Relaxed structures from a DFT study of CH3CH(CH3)NCHCNC(CH3)CH3 adsorbed on Ni(111)

They can include metastable forms and reference structures, such as a clean host or a free molecule. Learned potentials proposed many of the starting structures, and made any amorphous part.

A slab (C8H14N2Ni100, net moment 62.9 μB), relaxed in rev-vdW-DF2 with the first 50 atoms held:
124
Lattice="12.3637 0 0 -6.1818 10.7072 0 0 0 25" pbc="T T F"
Ni 0 0 6
Ni 2.473 0 6
Ni 4.946 0 6
Ni 7.418 0 6
Ni 9.891 0 6
Ni -1.236 2.141 6
Ni 1.236 2.141 6
Ni 3.709 2.141 6
Ni 6.182 2.141 6
Ni 8.655 2.141 6
Ni -2.473 4.283 6
Ni 0 4.283 6
Ni 2.473 4.283 6
Ni 4.946 4.283 6
Ni 7.418 4.283 6
Ni -3.709 6.424 6
Ni -1.236 6.424 6
Ni 1.236 6.424 6
Ni 3.709 6.424 6
Ni 6.182 6.424 6
Ni -4.946 8.566 6
Ni -2.473 8.566 6
Ni 0 8.566 6
Ni 2.473 8.566 6
Ni 4.946 8.566 6
Ni 0 1.428 8.019
Ni 2.473 1.428 8.019
Ni 4.946 1.428 8.019
Ni 7.418 1.428 8.019
Ni 9.891 1.428 8.019
Ni -1.236 3.569 8.019
Ni 1.236 3.569 8.019
Ni 3.709 3.569 8.019
Ni 6.182 3.569 8.019
Ni 8.655 3.569 8.019
Ni -2.473 5.71 8.019
Ni 0 5.71 8.019
Ni 2.473 5.71 8.019
Ni 4.946 5.71 8.019
Ni 7.418 5.71 8.019
Ni -3.709 7.852 8.019
Ni -1.236 7.852 8.019
Ni 1.236 7.852 8.019
Ni 3.709 7.852 8.019
Ni 6.182 7.852 8.019
Ni -4.946 9.993 8.019
Ni -2.473 9.993 8.019
Ni 0 9.993 8.019
Ni 2.473 9.993 8.019
Ni 4.946 9.993 8.019
Ni 1.232 0.714 10.031
Ni 3.708 0.723 10.027
Ni 11.118 0.704 10.046
Ni -0.002 2.849 10.033
Ni 7.421 2.845 10.026
Ni 9.893 2.845 10.032
Ni 2.472 2.865 10.033
Ni 4.942 2.858 10.025
Ni -1.235 4.992 10.032
Ni 1.237 4.996 10.031
Ni 6.182 4.988 10.021
Ni 8.657 4.992 10.033
Ni -2.47 7.139 10.03
Ni 0.001 7.14 10.029
Ni 2.47 7.14 10.037
Ni 4.942 7.137 10.036
Ni 7.423 7.14 10.024
Ni -3.71 9.286 10.025
Ni -1.241 9.285 10.023
Ni 1.228 9.289 10.035
Ni 3.711 9.272 10.042
Ni 6.194 0.706 10.056
Ni 8.655 0.696 10.056
Ni 3.707 5.027 10.067
Ni 6.171 9.273 10.054
Ni 0.03 0.008 12.031
Ni 2.473 0.01 12.031
Ni 4.904 0.008 12.021
Ni -1.231 2.136 12.033
Ni 1.24 2.152 12.034
Ni 3.698 2.156 12.03
Ni 6.157 2.17 12.017
Ni 8.659 2.161 12.012
Ni -2.469 4.275 12.034
Ni -0.007 4.272 12.034
Ni 2.474 4.301 12.036
Ni 4.941 4.289 12.023
Ni 7.426 4.269 12.03
Ni -3.693 6.414 12.031
Ni -1.249 6.41 12.033
Ni 1.198 6.396 12.02
Ni 6.242 6.378 11.992
Ni -0.07 8.546 12.01
Ni 2.371 8.543 12.036
Ni -4.901 8.567 12.024
Ni -2.485 8.564 12.031
Ni 5.058 8.526 12.096
Ni 3.777 10.686 12.1
Ni 7.333 0.034 12.153
Ni 3.716 6.471 12.169
C 2.897 9.787 13.514
N 4.217 7.7 13.634
N 1.785 10.541 13.945
C 3.081 8.455 13.985
H 5.778 6.487 14.261
H 5.774 0.977 14.621
C 4.96 7.047 14.758
H 2.435 8.068 14.786
H 3.671 5.298 14.853
C 7.767 0.34 15.12
H 6.176 8.823 15.059
H 6.826 2.244 15.3
C 6.556 1.173 15.369
C 4.109 6.044 15.534
C 5.587 8.111 15.657
H 3.584 10.648 15.818
H 3.295 6.533 16.091
C 8.776 0.195 16.219
H 4.814 8.668 16.209
H 4.741 5.519 16.266
H 6.161 0.999 16.381
H 6.253 7.633 16.391
H 8.843 1.135 16.787
H 2.292 10.118 16.933

A slab (C8H14N2Ni100, net moment 63.1 μB), relaxed in rev-vdW-DF2 with the first 50 atoms held:
124
Lattice="12.3637 0 0 -6.1818 10.7072 0 0 0 25" pbc="T T F"
Ni 0 0 6
Ni 2.473 0 6
Ni 4.946 0 6
Ni 7.418 0 6
Ni 9.891 0 6
Ni -1.236 2.141 6
Ni 1.236 2.141 6
Ni 3.709 2.141 6
Ni 6.182 2.141 6
Ni 8.655 2.141 6
Ni -2.473 4.283 6
Ni 0 4.283 6
Ni 2.473 4.283 6
Ni 4.946 4.283 6
Ni 7.418 4.283 6
Ni -3.709 6.424 6
Ni -1.236 6.424 6
Ni 1.236 6.424 6
Ni 3.709 6.424 6
Ni 6.182 6.424 6
Ni -4.946 8.566 6
Ni -2.473 8.566 6
Ni 0 8.566 6
Ni 2.473 8.566 6
Ni 4.946 8.566 6
Ni 0 1.428 8.019
Ni 2.473 1.428 8.019
Ni 4.946 1.428 8.019
Ni 7.418 1.428 8.019
Ni 9.891 1.428 8.019
Ni -1.236 3.569 8.019
Ni 1.236 3.569 8.019
Ni 3.709 3.569 8.019
Ni 6.182 3.569 8.019
Ni 8.655 3.569 8.019
Ni -2.473 5.71 8.019
Ni 0 5.71 8.019
Ni 2.473 5.71 8.019
Ni 4.946 5.71 8.019
Ni 7.418 5.71 8.019
Ni -3.709 7.852 8.019
Ni -1.236 7.852 8.019
Ni 1.236 7.852 8.019
Ni 3.709 7.852 8.019
Ni 6.182 7.852 8.019
Ni -4.946 9.993 8.019
Ni -2.473 9.993 8.019
Ni 0 9.993 8.019
Ni 2.473 9.993 8.019
Ni 4.946 9.993 8.019
Ni 1.232 0.709 10.025
Ni 3.706 0.716 10.024
Ni 6.19 0.717 10.022
Ni 8.654 0.709 10.026
Ni 11.121 0.708 10.027
Ni -0.002 2.847 10.023
Ni 2.472 2.856 10.03
Ni 4.949 2.859 10.033
Ni 7.427 2.861 10.027
Ni -1.24 4.985 10.034
Ni 1.235 4.996 10.029
Ni 3.713 4.999 10.032
Ni 6.19 5.002 10.031
Ni -2.467 7.143 10.041
Ni 0.001 7.135 10.037
Ni 2.474 7.139 10.03
Ni 4.953 7.139 10.033
Ni 7.433 7.134 10.046
Ni -1.233 9.277 10.037
Ni 3.702 9.274 10.033
Ni 6.185 9.275 10.031
Ni 9.892 2.869 10.056
Ni 8.669 5.005 10.057
Ni -3.698 9.273 10.053
Ni 1.212 9.262 10.068
Ni 2.449 0.043 12.023
Ni 7.413 -0.001 12.026
Ni 12.353 0 12.031
Ni 4.952 0.081 11.994
Ni 1.241 2.137 12.031
Ni 8.64 2.112 12.019
Ni 11.137 2.106 12.021
Ni 3.708 2.166 12.031
Ni 6.187 2.16 12.031
Ni 0.047 4.238 12.009
Ni 2.487 4.284 12.032
Ni 4.948 4.295 12.034
Ni 7.396 4.281 12.013
Ni -1.171 6.355 12.033
Ni 1.277 6.411 12.019
Ni 3.719 6.429 12.033
Ni 6.182 6.436 12.033
Ni 2.454 8.564 12.036
Ni 4.932 8.569 12.034
Ni 7.397 8.592 12.03
Ni 3.699 10.695 12.03
Ni -3.725 6.495 12.1
Ni -2.495 8.686 12.094
Ni 9.9 4.197 12.154
Ni -0.048 8.555 12.168
C -2.505 6.181 13.517
N -1.361 8.371 13.636
N -2.597 4.841 13.947
C -1.443 7.008 13.985
H -1.096 10.329 14.262
H 9.868 2.369 14.611
H -0.778 6.642 14.781
C -1.173 9.341 14.76
H 0.986 9.101 14.863
C 9.438 4.413 15.124
H -3.321 9.504 15.052
H 8.265 2.645 15.338
C 9.328 2.947 15.375
C 0.118 9.108 15.541
C -2.412 9.352 15.653
H -3.586 6.339 15.828
H 0.1 8.16 16.101
C 9.066 5.358 16.227
H -2.509 8.404 16.206
H 0.254 9.92 16.271
H 9.706 2.692 16.377
H -2.335 10.168 16.386
H 8.232 4.939 16.809
H -2.457 5.498 16.927

A slab (C8H14N2Ni100, net moment 62.1 μB), relaxed in rev-vdW-DF2 with the first 50 atoms held:
124
Lattice="12.3637 0 0 -6.1818 10.7072 0 0 0 25" pbc="T T F"
Ni 0 0 6
Ni 2.473 0 6
Ni 4.946 0 6
Ni 7.418 0 6
Ni 9.891 0 6
Ni -1.236 2.141 6
Ni 1.236 2.141 6
Ni 3.709 2.141 6
Ni 6.182 2.141 6
Ni 8.655 2.141 6
Ni -2.473 4.283 6
Ni 0 4.283 6
Ni 2.473 4.283 6
Ni 4.946 4.283 6
Ni 7.418 4.283 6
Ni -3.709 6.424 6
Ni -1.236 6.424 6
Ni 1.236 6.424 6
Ni 3.709 6.424 6
Ni 6.182 6.424 6
Ni -4.946 8.566 6
Ni -2.473 8.566 6
Ni 0 8.566 6
Ni 2.473 8.566 6
Ni 4.946 8.566 6
Ni 0 1.428 8.019
Ni 2.473 1.428 8.019
Ni 4.946 1.428 8.019
Ni 7.418 1.428 8.019
Ni 9.891 1.428 8.019
Ni -1.236 3.569 8.019
Ni 1.236 3.569 8.019
Ni 3.709 3.569 8.019
Ni 6.182 3.569 8.019
Ni 8.655 3.569 8.019
Ni -2.473 5.71 8.019
Ni 0 5.71 8.019
Ni 2.473 5.71 8.019
Ni 4.946 5.71 8.019
Ni 7.418 5.71 8.019
Ni -3.709 7.852 8.019
Ni -1.236 7.852 8.019
Ni 1.236 7.852 8.019
Ni 3.709 7.852 8.019
Ni 6.182 7.852 8.019
Ni -4.946 9.993 8.019
Ni -2.473 9.993 8.019
Ni 0 9.993 8.019
Ni 2.473 9.993 8.019
Ni 4.946 9.993 8.019
Ni 1.235 0.708 10.025
Ni 3.703 0.713 10.026
Ni 6.185 0.715 10.03
Ni 8.662 0.723 10.035
Ni 11.128 0.715 10.027
Ni 0.003 2.849 10.013
Ni 4.949 2.853 10.026
Ni 7.428 2.858 10.032
Ni 1.251 5.005 10.02
Ni 3.711 5.002 10.041
Ni 6.194 5.001 10.024
Ni 8.68 4.995 10.049
Ni -2.465 7.134 10.042
Ni -0.017 7.143 10.031
Ni 2.465 7.14 10.045
Ni 7.412 7.136 10.025
Ni -3.72 9.275 10.027
Ni -1.244 9.284 10.022
Ni 1.236 9.282 10.028
Ni 3.706 9.28 10.031
Ni 6.169 9.269 10.031
Ni 2.475 2.87 10.056
Ni 9.903 2.882 10.066
Ni -1.228 4.999 10.059
Ni 4.913 7.122 10.069
Ni 4.946 0.018 12.03
Ni 7.429 0.027 12.035
Ni 9.897 0.012 12.034
Ni -1.219 2.125 12.014
Ni 1.258 2.09 12.021
Ni 3.737 2.104 12.026
Ni 6.204 2.139 12.033
Ni 8.672 2.158 12.04
Ni 0.106 4.191 12.001
Ni 5.014 4.258 12
Ni 7.441 4.282 12.026
Ni 6.163 6.426 12.024
Ni 8.612 6.448 12.008
Ni 1.175 6.527 12.046
Ni -2.499 8.605 12.019
Ni -0.016 8.648 12.01
Ni 2.473 8.614 12.024
Ni 4.923 8.553 12.038
Ni 7.396 8.571 12.029
Ni -3.713 10.697 12.03
Ni 6.174 10.691 12.03
Ni 2.564 4.204 12.103
Ni -1.298 6.507 12.12
Ni -2.453 4.301 12.23
Ni 3.645 6.394 12.185
C 0.307 5.354 13.445
N 2.762 5.36 13.644
N -0.977 5.726 13.832
C 1.507 5.913 13.98
C -1.93 4.807 14.245
H 4.589 4.654 14.327
H -3.446 6.372 14.373
H -0.596 3.088 14.467
C 3.674 5.067 14.797
H 1.454 6.613 14.824
H 8.358 4.745 14.874
C 9.21 5.437 14.88
H 4.498 7.076 14.904
C -1.45 3.566 14.971
H 10.1 2.835 15.063
H 2.801 3.096 15.079
C 4.068 6.319 15.577
C 3.053 3.985 15.678
H -2.92 5.688 15.934
H -1.129 3.852 15.992
H 3.213 6.765 16.108
H 2.134 4.35 16.164
H 4.823 6.055 16.332
H 3.762 3.689 16.464

A slab (C8H14N2Ni100, net moment 63 μB), relaxed in rev-vdW-DF2 with the first 50 atoms held:
124
Lattice="12.3637 0 0 -6.1818 10.7072 0 0 0 25" pbc="T T F"
Ni 0 0 6
Ni 2.473 0 6
Ni 4.946 0 6
Ni 7.418 0 6
Ni 9.891 0 6
Ni -1.236 2.141 6
Ni 1.236 2.141 6
Ni 3.709 2.141 6
Ni 6.182 2.141 6
Ni 8.655 2.141 6
Ni -2.473 4.283 6
Ni 0 4.283 6
Ni 2.473 4.283 6
Ni 4.946 4.283 6
Ni 7.418 4.283 6
Ni -3.709 6.424 6
Ni -1.236 6.424 6
Ni 1.236 6.424 6
Ni 3.709 6.424 6
Ni 6.182 6.424 6
Ni -4.946 8.566 6
Ni -2.473 8.566 6
Ni 0 8.566 6
Ni 2.473 8.566 6
Ni 4.946 8.566 6
Ni 0 1.428 8.019
Ni 2.473 1.428 8.019
Ni 4.946 1.428 8.019
Ni 7.418 1.428 8.019
Ni 9.891 1.428 8.019
Ni -1.236 3.569 8.019
Ni 1.236 3.569 8.019
Ni 3.709 3.569 8.019
Ni 6.182 3.569 8.019
Ni 8.655 3.569 8.019
Ni -2.473 5.71 8.019
Ni 0 5.71 8.019
Ni 2.473 5.71 8.019
Ni 4.946 5.71 8.019
Ni 7.418 5.71 8.019
Ni -3.709 7.852 8.019
Ni -1.236 7.852 8.019
Ni 1.236 7.852 8.019
Ni 3.709 7.852 8.019
Ni 6.182 7.852 8.019
Ni -4.946 9.993 8.019
Ni -2.473 9.993 8.019
Ni 0 9.993 8.019
Ni 2.473 9.993 8.019
Ni 4.946 9.993 8.019
Ni 1.242 0.717 10.017
Ni 3.721 0.718 10.022
Ni 8.664 0.714 10.046
Ni 11.125 0.72 10.05
Ni 2.467 2.857 10.023
Ni 4.957 2.85 10.049
Ni 7.405 2.858 10.028
Ni 9.892 2.853 10.044
Ni -1.235 4.996 10.032
Ni 1.226 4.992 10.034
Ni 3.7 4.995 10.026
Ni 6.175 4.998 10.021
Ni 8.655 4.992 10.029
Ni -2.468 7.137 10.031
Ni 0.005 7.143 10.033
Ni 2.471 7.144 10.031
Ni 4.94 7.138 10.026
Ni 7.419 7.133 10.028
Ni -3.703 9.278 10.028
Ni -1.226 9.283 10.031
Ni 1.241 9.293 10.047
Ni 6.183 9.276 10.023
Ni 6.198 0.722 10.054
Ni -0.032 2.841 10.072
Ni 3.71 9.297 10.06
Ni 1.232 2.147 12.015
Ni 3.672 2.148 12.012
Ni 8.625 2.236 12.025
Ni -2.464 4.324 12.022
Ni -0.015 4.273 12.041
Ni 2.456 4.287 12.029
Ni 4.917 4.316 12.016
Ni 7.401 4.351 12.006
Ni -3.701 6.437 12.032
Ni -1.23 6.433 12.034
Ni 1.23 6.416 12.035
Ni 3.701 6.42 12.031
Ni 6.179 6.434 12.031
Ni 2.482 8.539 12.031
Ni 4.968 8.527 12.024
Ni -4.923 8.551 12.024
Ni -2.462 8.563 12.033
Ni 0.008 8.561 12.034
Ni -6.11 10.672 11.993
Ni -3.685 10.702 12.013
Ni -1.249 10.691 12.012
Ni 6.105 2.198 12.136
Ni 3.806 10.638 12.127
Ni 1.284 10.658 12.105
Ni 11.101 2.104 12.223
C 7.78 1.176 13.511
N 10.268 1.067 13.698
N 6.581 1.787 13.932
C 9.028 1.707 13.951
H -5.724 10.618 14.167
H 0.51 1.659 14.576
H 4.52 3.183 14.557
H 9.036 2.483 14.735
H 4.6 9.248 14.8
C 0.106 0.682 14.886
C 10.957 0.696 14.975
C 6.063 1.794 15.12
H 3.944 1.691 15.339
C 4.746 2.453 15.348
H 3.145 10.024 15.455
C 4.243 10.053 15.463
H 10.667 1.478 15.706
H 0.535 0.413 15.865
H 7.466 0.366 15.927
C 6.704 1.077 16.268
H 4.718 2.946 16.331
H 4.596 9.85 16.486
H 5.935 0.539 16.844
H 7.177 1.793 16.961
